Relaxed structures from a DFT study of atomic Cl adsorbed on Al/Sc-terminated Al3Sc(111) precovered with 13.8 Al per nm²

They can include metastable forms and reference structures, such as a clean host or a free molecule. Learned potentials proposed many of the starting structures, and made any amorphous part.

A slab (Al64ClSc16), relaxed in rev-vdW-DF2 with the first 32 atoms held:
81
Lattice="11.5808 0 0 -5.7904 10.0292 0 0 0 25" pbc="T T F"
Sc 0 0 6
Al 2.895 0 6
Sc 5.79 0 6
Al 8.686 0 6
Al -1.448 2.507 6
Al 1.448 2.507 6
Al 4.343 2.507 6
Al 7.238 2.507 6
Sc -2.895 5.015 6
Al 0 5.015 6
Sc 2.895 5.015 6
Al 5.79 5.015 6
Al -4.343 7.522 6
Al -1.448 7.522 6
Al 1.448 7.522 6
Al 4.343 7.522 6
Al 1.448 0.836 8.364
Al 4.343 0.836 8.364
Al 7.238 0.836 8.364
Al 10.133 0.836 8.364
Sc 0 3.343 8.364
Al 2.895 3.343 8.364
Sc 5.79 3.343 8.364
Al 8.686 3.343 8.364
Al -1.448 5.85 8.364
Al 1.448 5.85 8.364
Al 4.343 5.85 8.364
Al 7.238 5.85 8.364
Sc -2.895 8.358 8.364
Al 0 8.358 8.364
Sc 2.895 8.358 8.364
Al 5.79 8.358 8.364
Al -0.002 1.696 10.736
Sc 2.891 1.675 10.742
Al 5.788 1.701 10.741
Sc 8.683 1.671 10.734
Al -1.451 4.184 10.743
Al 1.432 4.18 10.741
Al 4.347 4.183 10.738
Al 2.891 6.707 10.741
Al -4.339 9.191 10.732
Al -1.466 9.186 10.739
Al 1.444 9.194 10.738
Al 4.329 9.19 10.742
Al 7.228 4.177 10.752
Al -2.899 6.704 10.76
Sc -0.006 6.694 10.756
Sc 5.785 6.692 10.755
Sc 0.001 0.019 13.037
Sc 5.769 0.019 13.047
Al 2.888 0.037 13.15
Al -1.446 2.507 13.149
Sc -2.903 5.028 13.131
Sc 2.886 5.046 13.062
Al 8.683 0.006 13.181
Al 1.435 2.537 13.184
Al 4.342 2.535 13.174
Al 7.228 2.511 13.162
Al 0.007 5.01 13.153
Al 5.776 5.012 13.153
Al -4.341 7.539 13.203
Al -1.473 7.543 13.224
Al 1.436 7.543 13.221
Al 4.338 7.548 13.223
Al 7.266 0.842 15.524
Al 10.13 0.845 15.536
Al 1.458 0.96 15.515
Al 4.356 0.968 15.536
Al 8.679 3.242 15.455
Al 2.889 3.36 15.523
Al -0.032 8.361 15.538
Al 5.822 8.363 15.536
Al 7.167 5.798 15.579
Al -1.377 5.855 15.561
Al 1.431 5.91 15.576
Al 4.376 5.911 15.553
Al -2.854 8.617 15.567
Al 5.832 3.323 15.656
Al 0.036 3.354 15.665
Al 2.943 8.36 15.739
Cl -2.87 6.109 17.478

A slab (Al64ClSc16), relaxed in rev-vdW-DF2 with the first 32 atoms held:
81
Lattice="11.5808 0 0 -5.7904 10.0292 0 0 0 25" pbc="T T F"
Sc 0 0 6
Al 2.895 0 6
Sc 5.79 0 6
Al 8.686 0 6
Al -1.448 2.507 6
Al 1.448 2.507 6
Al 4.343 2.507 6
Al 7.238 2.507 6
Sc -2.895 5.015 6
Al 0 5.015 6
Sc 2.895 5.015 6
Al 5.79 5.015 6
Al -4.343 7.522 6
Al -1.448 7.522 6
Al 1.448 7.522 6
Al 4.343 7.522 6
Al 1.448 0.836 8.364
Al 4.343 0.836 8.364
Al 7.238 0.836 8.364
Al 10.133 0.836 8.364
Sc 0 3.343 8.364
Al 2.895 3.343 8.364
Sc 5.79 3.343 8.364
Al 8.686 3.343 8.364
Al -1.448 5.85 8.364
Al 1.448 5.85 8.364
Al 4.343 5.85 8.364
Al 7.238 5.85 8.364
Sc -2.895 8.358 8.364
Al 0 8.358 8.364
Sc 2.895 8.358 8.364
Al 5.79 8.358 8.364
Al -0.002 1.692 10.745
Sc 2.89 1.673 10.749
Al 5.788 1.693 10.742
Sc 8.68 1.675 10.743
Al -1.443 4.175 10.736
Al 4.345 4.177 10.748
Al 7.219 4.17 10.742
Al -2.897 6.699 10.735
Sc -0.003 6.688 10.747
Sc 5.786 6.69 10.749
Al -4.343 9.193 10.733
Al -1.46 9.188 10.735
Al 1.454 9.191 10.736
Al 4.324 9.185 10.745
Al 1.432 4.17 10.757
Al 2.895 6.704 10.757
Sc 5.777 0.005 13.052
Sc 11.571 0.005 13.055
Sc 2.883 5.022 13.086
Sc 8.674 5.023 13.052
Al 8.68 0.002 13.178
Al 1.433 2.508 13.198
Al 4.336 2.504 13.188
Al 7.218 2.519 13.187
Al 10.128 2.511 13.178
Al -0.011 5.018 13.187
Al 5.79 5.022 13.188
Al -4.332 7.534 13.182
Al -1.476 7.538 13.177
Al 1.439 7.53 13.187
Al 4.335 7.534 13.198
Al -2.901 10.014 13.183
Al 1.497 0.776 15.536
Al 4.287 0.765 15.54
Al 7.264 0.864 15.518
Al 10.103 0.853 15.541
Al 8.674 3.307 15.518
Al -1.487 5.945 15.524
Al 7.272 5.934 15.539
Al -0.102 8.344 15.524
Al 5.868 8.345 15.536
Al 2.887 3.279 15.553
Al 1.405 5.875 15.572
Al 4.395 5.89 15.553
Al 0.039 3.317 15.687
Al 5.813 3.33 15.681
Al 2.938 8.337 15.686
Al -2.887 8.354 16.546
Cl -2.884 8.349 18.709

A slab (Al64ClSc16), relaxed in rev-vdW-DF2 with the first 32 atoms held:
81
Lattice="11.5808 0 0 -5.7904 10.0292 0 0 0 25" pbc="T T F"
Sc 0 0 6
Al 2.895 0 6
Sc 5.79 0 6
Al 8.686 0 6
Al -1.448 2.507 6
Al 1.448 2.507 6
Al 4.343 2.507 6
Al 7.238 2.507 6
Sc -2.895 5.015 6
Al 0 5.015 6
Sc 2.895 5.015 6
Al 5.79 5.015 6
Al -4.343 7.522 6
Al -1.448 7.522 6
Al 1.448 7.522 6
Al 4.343 7.522 6
Al 1.448 0.836 8.364
Al 4.343 0.836 8.364
Al 7.238 0.836 8.364
Al 10.133 0.836 8.364
Sc 0 3.343 8.364
Al 2.895 3.343 8.364
Sc 5.79 3.343 8.364
Al 8.686 3.343 8.364
Al -1.448 5.85 8.364
Al 1.448 5.85 8.364
Al 4.343 5.85 8.364
Al 7.238 5.85 8.364
Sc -2.895 8.358 8.364
Al 0 8.358 8.364
Sc 2.895 8.358 8.364
Al 5.79 8.358 8.364
Al -0.005 1.685 10.745
Sc 2.886 1.679 10.733
Sc 8.686 1.675 10.738
Al -1.444 4.178 10.732
Al 1.427 4.173 10.736
Al 4.346 4.173 10.727
Al 7.219 4.17 10.738
Al -2.894 6.706 10.741
Al 2.89 6.707 10.739
Al -4.338 9.191 10.74
Al 1.443 9.196 10.748
Al 4.323 9.184 10.747
Al 5.788 1.681 10.761
Sc -0.003 6.692 10.757
Sc 5.785 6.687 10.751
Al -1.459 9.19 10.758
Sc 2.885 5.007 13.03
Sc 8.676 5.011 13.041
Al 2.883 0.003 13.147
Sc -0.012 10.008 13.147
Sc 5.777 10.018 13.063
Al 1.435 2.503 13.19
Al 4.332 2.504 13.161
Al 7.227 2.508 13.175
Al 10.122 2.499 13.183
Al -0.006 4.99 13.193
Al 5.787 4.996 13.177
Al -1.469 7.512 13.197
Al 1.459 7.507 13.203
Al 4.327 7.509 13.194
Al 7.242 7.513 13.182
Al 2.893 10.027 13.152
Al 1.463 0.846 15.534
Al 4.285 0.897 15.503
Al 7.271 0.911 15.497
Al 2.868 3.313 15.517
Al 8.688 3.308 15.527
Al -1.429 5.826 15.511
Al 1.433 5.818 15.529
Al 4.384 5.831 15.52
Al 7.201 5.821 15.535
Al 5.79 8.28 15.528
Al 10.095 0.823 15.559
Al -2.938 8.287 15.614
Al 2.992 8.28 15.629
Al 0.025 3.28 15.712
Al 5.816 3.345 15.688
Al -0.04 8.241 15.659
Cl 0.095 8.806 17.803

A slab (Al64ClSc16), relaxed in rev-vdW-DF2 with the first 32 atoms held:
81
Lattice="11.5808 0 0 -5.7904 10.0292 0 0 0 25" pbc="T T F"
Sc 0 0 6
Al 2.895 0 6
Sc 5.79 0 6
Al 8.686 0 6
Al -1.448 2.507 6
Al 1.448 2.507 6
Al 4.343 2.507 6
Al 7.238 2.507 6
Sc -2.895 5.015 6
Al 0 5.015 6
Sc 2.895 5.015 6
Al 5.79 5.015 6
Al -4.343 7.522 6
Al -1.448 7.522 6
Al 1.448 7.522 6
Al 4.343 7.522 6
Al 1.448 0.836 8.364
Al 4.343 0.836 8.364
Al 7.238 0.836 8.364
Al 10.133 0.836 8.364
Sc 0 3.343 8.364
Al 2.895 3.343 8.364
Sc 5.79 3.343 8.364
Al 8.686 3.343 8.364
Al -1.448 5.85 8.364
Al 1.448 5.85 8.364
Al 4.343 5.85 8.364
Al 7.238 5.85 8.364
Sc -2.895 8.358 8.364
Al 0 8.358 8.364
Sc 2.895 8.358 8.364
Al 5.79 8.358 8.364
Al 5.785 1.692 10.737
Sc 8.675 1.676 10.734
Al -1.443 4.176 10.74
Al 1.431 4.168 10.741
Al 4.346 4.176 10.732
Al 7.224 4.176 10.745
Al -2.897 6.708 10.747
Sc -0.004 6.691 10.749
Al 2.894 6.706 10.739
Sc 5.787 6.684 10.738
Al -4.347 9.195 10.749
Al -1.468 9.187 10.74
Al 1.454 9.193 10.727
Al -0.003 1.683 10.758
Sc 2.889 1.67 10.757
Al 4.333 9.19 10.761
Sc 5.794 0.011 13.031
Sc 2.893 5.022 13.043
Sc 0.012 0.02 13.148
Al 10.124 2.517 13.147
Sc -2.893 5.032 13.062
Al 8.685 0.01 13.162
Al 1.444 2.531 13.192
Al 4.362 2.523 13.193
Al 7.236 2.521 13.19
Al 0.009 5.016 13.181
Al 5.792 5.028 13.183
Al -4.342 7.525 13.153
Al -1.442 7.54 13.193
Al 1.463 7.533 13.175
Al 4.337 7.53 13.175
Al -2.878 10.027 13.211
Al 4.366 0.861 15.531
Al 7.255 0.872 15.517
Al 10.058 0.865 15.505
Al 2.926 3.336 15.511
Al 8.68 3.326 15.533
Al -1.377 5.883 15.529
Al 1.454 5.895 15.534
Al 4.375 5.865 15.526
Al 0.039 8.329 15.52
Al 5.744 8.29 15.5
Al 0.038 3.41 15.618
Al 7.229 5.888 15.559
Al -2.776 8.306 15.628
Al 1.521 0.936 15.659
Al 5.855 3.351 15.712
Al 2.909 8.338 15.686
Cl 1.152 0.477 17.801

A slab (Al64ClSc16), relaxed in rev-vdW-DF2 with the first 32 atoms held:
81
Lattice="11.5808 0 0 -5.7904 10.0292 0 0 0 25" pbc="T T F"
Sc 0 0 6
Al 2.895 0 6
Sc 5.79 0 6
Al 8.686 0 6
Al -1.448 2.507 6
Al 1.448 2.507 6
Al 4.343 2.507 6
Al 7.238 2.507 6
Sc -2.895 5.015 6
Al 0 5.015 6
Sc 2.895 5.015 6
Al 5.79 5.015 6
Al -4.343 7.522 6
Al -1.448 7.522 6
Al 1.448 7.522 6
Al 4.343 7.522 6
Al 1.448 0.836 8.364
Al 4.343 0.836 8.364
Al 7.238 0.836 8.364
Al 10.133 0.836 8.364
Sc 0 3.343 8.364
Al 2.895 3.343 8.364
Sc 5.79 3.343 8.364
Al 8.686 3.343 8.364
Al -1.448 5.85 8.364
Al 1.448 5.85 8.364
Al 4.343 5.85 8.364
Al 7.238 5.85 8.364
Sc -2.895 8.358 8.364
Al 0 8.358 8.364
Sc 2.895 8.358 8.364
Al 5.79 8.358 8.364
Al 5.785 1.692 10.736
Sc 8.675 1.676 10.733
Al -1.444 4.176 10.74
Al 1.431 4.168 10.742
Al 4.345 4.176 10.732
Al 7.224 4.176 10.745
Al -2.897 6.708 10.747
Al 2.893 6.707 10.739
Sc 5.787 6.684 10.738
Al -4.348 9.196 10.748
Al -1.468 9.188 10.739
Al 1.454 9.193 10.728
Al -0.003 1.683 10.758
Sc 2.889 1.671 10.757
Sc -0.004 6.69 10.751
Al 4.333 9.19 10.761
Sc 5.792 0.013 13.032
Sc 2.893 5.024 13.044
Sc 0.013 0.02 13.147
Al 10.124 2.516 13.146
Sc -2.892 5.032 13.062
Al 8.684 0.011 13.161
Al 1.445 2.53 13.197
Al 4.36 2.525 13.193
Al 7.235 2.521 13.191
Al 0.01 5.016 13.182
Al 5.792 5.029 13.184
Al -4.342 7.525 13.152
Al -1.444 7.542 13.195
Al 1.462 7.535 13.176
Al 4.337 7.531 13.175
Al -2.877 10.027 13.203
Al 4.364 0.865 15.53
Al 7.254 0.874 15.518
Al 10.054 0.852 15.503
Al 2.926 3.34 15.512
Al 8.687 3.323 15.533
Al -1.382 5.889 15.528
Al 1.454 5.897 15.536
Al 4.376 5.867 15.528
Al 0.038 8.331 15.52
Al 5.746 8.292 15.497
Al 0.04 3.415 15.612
Al 7.231 5.887 15.56
Al -2.781 8.31 15.629
Al 1.532 0.925 15.659
Al 5.858 3.351 15.711
Al 2.907 8.333 15.687
Cl 1.114 0.54 17.804
